Relaxed structures from a DFT study of atomic Cl adsorbed on Al/Ni-terminated NiAl(110) precovered with 8.5 O per nm²

They can include metastable forms and reference structures, such as a clean host or a free molecule. Learned potentials proposed many of the starting structures, and made any amorphous part.

A slab (Al32ClNi32O8), relaxed in rev-vdW-DF2 with the first 32 atoms held:
73
Lattice="9.9787 0 0 -3.3262 9.408 0 0 0 22.5" pbc="T T F"
Ni 0 0 6
Al 2.495 0 6
Ni 4.989 0 6
Al 7.484 0 6
Al -0.832 2.352 6
Ni 1.663 2.352 6
Al 4.158 2.352 6
Ni 6.652 2.352 6
Ni -1.663 4.704 6
Al 0.832 4.704 6
Ni 3.326 4.704 6
Al 5.821 4.704 6
Al -2.495 7.056 6
Ni 0 7.056 6
Al 2.495 7.056 6
Ni 4.989 7.056 6
Al 0.832 1.176 8.037
Ni 3.326 1.176 8.037
Al 5.821 1.176 8.037
Ni 8.316 1.176 8.037
Ni 0 3.528 8.037
Al 2.495 3.528 8.037
Ni 4.989 3.528 8.037
Al 7.484 3.528 8.037
Al -0.832 5.88 8.037
Ni 1.663 5.88 8.037
Al 4.158 5.88 8.037
Ni 6.653 5.88 8.037
Ni -1.663 8.232 8.037
Al 0.832 8.232 8.037
Ni 3.326 8.232 8.037
Al 5.821 8.232 8.037
Al 2.493 0.001 9.972
Al -0.826 2.358 10.005
Al 4.153 2.373 9.997
Al 5.791 4.734 10.047
Al 7.452 7.049 10.003
Al 2.475 7.072 10.033
Ni 4.997 0.009 10.118
Al 7.472 0.015 10.055
Ni 9.958 0.019 10.059
Ni 6.664 2.349 10.078
Ni 1.636 2.369 10.053
Al 0.807 4.705 10.058
Ni 3.292 4.727 10.142
Ni 0.01 7.061 10.083
Ni 4.947 7.085 10.139
Ni 8.289 4.687 10.184
Ni 3.238 1.255 11.784
Ni -1.767 8.281 11.783
Ni 8.279 1.298 11.887
Ni -0.207 3.578 11.948
Ni 4.861 3.568 11.896
Ni 6.645 5.938 11.938
Ni 1.572 5.962 11.913
Ni 3.222 8.288 11.92
Al 5.707 1.195 12.348
Al 7.384 3.554 12.348
Al -0.885 5.978 12.265
Al 2.404 3.542 12.392
Al 4.141 5.879 12.421
Al 5.792 8.289 12.395
Al 0.983 1.074 13.019
O 6.058 2.714 13.21
O 2.803 5.056 13.23
O 4.49 7.413 13.219
Al 0.473 8.488 13.153
O 9.363 0.42 13.274
O 1.032 2.802 13.271
O 0.308 6.769 13.325
O 2.046 9.188 13.364
O 2.378 0.079 13.504
Cl 7.515 5.312 14.032

A slab (Al32ClNi32O8), relaxed in rev-vdW-DF2 with the first 32 atoms held:
73
Lattice="9.9787 0 0 -3.3262 9.408 0 0 0 22.5" pbc="T T F"
Ni 0 0 6
Al 2.495 0 6
Ni 4.989 0 6
Al 7.484 0 6
Al -0.832 2.352 6
Ni 1.663 2.352 6
Al 4.158 2.352 6
Ni 6.652 2.352 6
Ni -1.663 4.704 6
Al 0.832 4.704 6
Ni 3.326 4.704 6
Al 5.821 4.704 6
Al -2.495 7.056 6
Ni 0 7.056 6
Al 2.495 7.056 6
Ni 4.989 7.056 6
Al 0.832 1.176 8.037
Ni 3.326 1.176 8.037
Al 5.821 1.176 8.037
Ni 8.316 1.176 8.037
Ni 0 3.528 8.037
Al 2.495 3.528 8.037
Ni 4.989 3.528 8.037
Al 7.484 3.528 8.037
Al -0.832 5.88 8.037
Ni 1.663 5.88 8.037
Al 4.158 5.88 8.037
Ni 6.653 5.88 8.037
Ni -1.663 8.232 8.037
Al 0.832 8.232 8.037
Ni 3.326 8.232 8.037
Al 5.821 8.232 8.037
Al 2.451 0.024 10.005
Al 7.437 0.018 10.029
Al 4.137 2.367 10.01
Al 9.108 2.374 10.012
Al 5.812 4.735 10.045
Al 0.819 4.751 10.027
Al 2.471 7.038 10.029
Al 7.468 7.069 9.984
Ni 9.929 0.02 10.076
Ni 1.644 2.377 10.088
Ni 6.595 2.384 10.132
Ni -1.667 4.722 10.101
Ni -0.028 7.104 10.067
Ni 4.983 7.068 10.121
Ni 1.634 9.386 10.086
Ni 3.312 4.711 10.152
Ni 3.149 1.284 11.843
Ni -1.9 8.352 11.838
Ni 8.175 1.276 11.868
Ni 4.919 3.568 11.892
Ni -0.152 3.651 11.859
Ni 1.503 5.989 11.931
Ni 6.59 6.054 11.885
Ni 3.137 8.309 11.893
Al 0.717 1.247 12.416
Al 5.748 1.208 12.428
Al 2.387 3.654 12.418
Al 7.451 3.655 12.436
Al 4.062 5.946 12.385
Al 0.678 8.317 12.4
Al 5.686 8.291 12.483
Al -0.736 5.907 13.034
O 4.312 0.48 13.185
O 9.32 0.464 13.239
O 6.184 2.715 13.238
O 1.054 2.798 13.213
O -0.781 7.66 13.199
O 3.74 4.437 13.257
O 7.662 5.203 13.313
O 4.304 7.474 13.259
Cl 1.127 5.714 14.294

A slab (Al32ClNi32O8), relaxed in rev-vdW-DF2 with the first 32 atoms held:
73
Lattice="9.9787 0 0 -3.3262 9.408 0 0 0 22.5" pbc="T T F"
Ni 0 0 6
Al 2.495 0 6
Ni 4.989 0 6
Al 7.484 0 6
Al -0.832 2.352 6
Ni 1.663 2.352 6
Al 4.158 2.352 6
Ni 6.652 2.352 6
Ni -1.663 4.704 6
Al 0.832 4.704 6
Ni 3.326 4.704 6
Al 5.821 4.704 6
Al -2.495 7.056 6
Ni 0 7.056 6
Al 2.495 7.056 6
Ni 4.989 7.056 6
Al 0.832 1.176 8.037
Ni 3.326 1.176 8.037
Al 5.821 1.176 8.037
Ni 8.316 1.176 8.037
Ni 0 3.528 8.037
Al 2.495 3.528 8.037
Ni 4.989 3.528 8.037
Al 7.484 3.528 8.037
Al -0.832 5.88 8.037
Ni 1.663 5.88 8.037
Al 4.158 5.88 8.037
Ni 6.653 5.88 8.037
Ni -1.663 8.232 8.037
Al 0.832 8.232 8.037
Ni 3.326 8.232 8.037
Al 5.821 8.232 8.037
Al 7.482 0.034 9.993
Al 0.796 4.681 10.017
Al 5.797 4.728 10.031
Ni -0.002 7.084 10.041
Al 2.495 7.06 9.97
Al 7.469 7.073 10.048
Al -0.834 9.4 9.992
Ni 0.016 0.012 10.116
Ni 4.963 0.02 10.057
Ni 1.65 2.318 10.096
Al 4.131 2.366 10.062
Ni 6.607 2.355 10.116
Al 9.119 2.386 10.056
Ni 3.32 4.697 10.117
Ni 4.976 7.097 10.075
Ni 8.262 4.746 10.271
Ni 1.568 5.934 11.771
Ni 3.269 8.313 11.78
Ni 3.178 1.158 11.878
Ni 8.177 1.222 11.899
Ni 4.9 3.642 11.923
Ni 6.605 5.901 11.931
Ni -1.717 8.353 11.895
Ni -0.13 3.656 11.97
Al -0.878 5.977 12.338
Al 5.734 1.198 12.383
Al 2.422 3.611 12.358
Al 7.421 3.572 12.361
Al 5.734 8.272 12.354
Al 0.76 1.196 12.468
Al 0.996 8.117 13.006
Al 3.821 6.128 13.094
O 9.353 0.382 13.246
O 6.13 2.714 13.22
O 1.119 2.763 13.221
O 4.379 0.437 13.263
O 5.435 6.78 13.291
O -0.612 7.484 13.276
O 3.635 4.423 13.366
O 2.424 7.16 13.476
Cl -1.621 4.697 14.194

A slab (Al32ClNi32O8), relaxed in rev-vdW-DF2 with the first 32 atoms held:
73
Lattice="9.9787 0 0 -3.3262 9.408 0 0 0 22.5" pbc="T T F"
Ni 0 0 6
Al 2.495 0 6
Ni 4.989 0 6
Al 7.484 0 6
Al -0.832 2.352 6
Ni 1.663 2.352 6
Al 4.158 2.352 6
Ni 6.652 2.352 6
Ni -1.663 4.704 6
Al 0.832 4.704 6
Ni 3.326 4.704 6
Al 5.821 4.704 6
Al -2.495 7.056 6
Ni 0 7.056 6
Al 2.495 7.056 6
Ni 4.989 7.056 6
Al 0.832 1.176 8.037
Ni 3.326 1.176 8.037
Al 5.821 1.176 8.037
Ni 8.316 1.176 8.037
Ni 0 3.528 8.037
Al 2.495 3.528 8.037
Ni 4.989 3.528 8.037
Al 7.484 3.528 8.037
Al -0.832 5.88 8.037
Ni 1.663 5.88 8.037
Al 4.158 5.88 8.037
Ni 6.653 5.88 8.037
Ni -1.663 8.232 8.037
Al 0.832 8.232 8.037
Ni 3.326 8.232 8.037
Al 5.821 8.232 8.037
Al 2.461 0.02 9.993
Al 4.134 2.359 10.02
Al 5.838 4.696 10.023
Al -2.489 7.057 9.993
Al 2.505 7.058 9.963
Al 4.13 9.407 10.021
Ni 1.628 2.372 10.149
Al 9.122 2.362 10.053
Al 0.841 4.722 10.052
Ni 3.373 4.718 10.149
Ni 0.023 7.097 10.098
Ni 4.97 7.064 10.1
Ni 1.619 9.392 10.085
Ni 6.64 9.384 10.105
Ni 6.62 2.335 10.15
Ni -1.656 4.731 10.158
Ni 3.2 1.207 11.847
Ni 6.688 5.9 11.847
Ni 1.676 6.001 11.842
Ni -1.768 8.319 11.849
Ni 8.202 1.17 11.899
Ni 4.983 3.522 11.893
Ni -0.027 3.568 11.939
Ni 3.253 8.224 11.853
Al 5.801 1.151 12.445
Al 2.447 3.58 12.385
Al 7.474 3.569 12.407
Al -0.831 5.918 12.38
Al 5.75 8.264 12.376
Al 0.788 1.17 12.503
Al 4.121 5.912 12.54
Al 0.776 8.233 12.554
O 4.353 0.449 13.205
O 5.556 6.709 13.217
O -0.676 7.473 13.231
O 9.376 0.363 13.272
O 1.225 2.686 13.298
O 6.242 2.652 13.271
O 3.773 4.344 13.266
O -1.296 4.49 13.309
Cl 2.441 7.119 13.961

A slab (Al32Ni32O8), relaxed in rev-vdW-DF2 with the first 32 atoms held:
72
Lattice="9.9787 0 0 -3.3262 9.408 0 0 0 22.5" pbc="T T F"
Ni 0 0 6
Al 2.495 0 6
Ni 4.989 0 6
Al 7.484 0 6
Al -0.832 2.352 6
Ni 1.663 2.352 6
Al 4.158 2.352 6
Ni 6.652 2.352 6
Ni -1.663 4.704 6
Al 0.832 4.704 6
Ni 3.326 4.704 6
Al 5.821 4.704 6
Al -2.495 7.056 6
Ni 0 7.056 6
Al 2.495 7.056 6
Ni 4.989 7.056 6
Al 0.832 1.176 8.037
Ni 3.326 1.176 8.037
Al 5.821 1.176 8.037
Ni 8.316 1.176 8.037
Ni 0 3.528 8.037
Al 2.495 3.528 8.037
Ni 4.989 3.528 8.037
Al 7.484 3.528 8.037
Al -0.832 5.88 8.037
Ni 1.663 5.88 8.037
Al 4.158 5.88 8.037
Ni 6.653 5.88 8.037
Ni -1.663 8.232 8.037
Al 0.832 8.232 8.037
Ni 3.326 8.232 8.037
Al 5.821 8.232 8.037
Al 2.494 0.002 9.998
Al 7.483 0.026 9.999
Al 0.802 4.689 10.018
Al 5.784 4.724 10.03
Ni -0.002 7.09 10.036
Al 2.501 7.059 9.968
Al 7.468 7.09 10.048
Ni 0.019 0.022 10.12
Ni 4.965 0.017 10.055
Ni 1.634 2.332 10.128
Ni 6.599 2.349 10.117
Al 4.124 2.357 10.066
Al 9.115 2.379 10.057
Ni 3.316 4.691 10.125
Ni 4.986 7.086 10.089
Ni 8.264 4.746 10.156
Ni 1.577 5.951 11.772
Ni 3.268 8.304 11.793
Ni 3.17 1.163 11.905
Ni 8.172 1.208 11.904
Ni 4.894 3.621 11.929
Ni 6.652 5.874 11.933
Ni -1.693 8.356 11.904
Ni -0.195 3.698 11.99
Al -0.888 5.98 12.236
Al 7.413 3.583 12.262
Al 5.741 1.212 12.417
Al 2.384 3.604 12.375
Al 5.744 8.245 12.355
Al 0.76 1.225 12.49
Al 0.972 8.088 13.03
Al 3.844 6.117 13.079
O 9.362 0.364 13.234
O 6.192 2.736 13.241
O 4.386 0.413 13.273
O 1.042 2.814 13.253
O 3.63 4.41 13.35
O 5.464 6.753 13.306
O -0.623 7.402 13.309
O 2.433 7.147 13.46
